Relaxed structures: Be2YN2Cl

In Be2YN2Cl, every Y atom was replaced by Ga, In or Lu. Each began in the structure of Be2YN2Cl, and the atoms and the lattice relaxed within its symmetry.

Be2InN2Cl (P-6m2), held on the lattice of Be2YN2Cl, relaxed in PBE (VASP):
{"group": "P-6m2", "cell": {"a": 3.124, "c": 8.43}, "sites": [["Be", "2g", 0, 0, 0.2399], ["Cl", "1a", 0, 0, 0], ["In", "1f", "2/3", "1/3", 0.5], ["N", "2h", "1/3", "2/3", 0.3146]]}
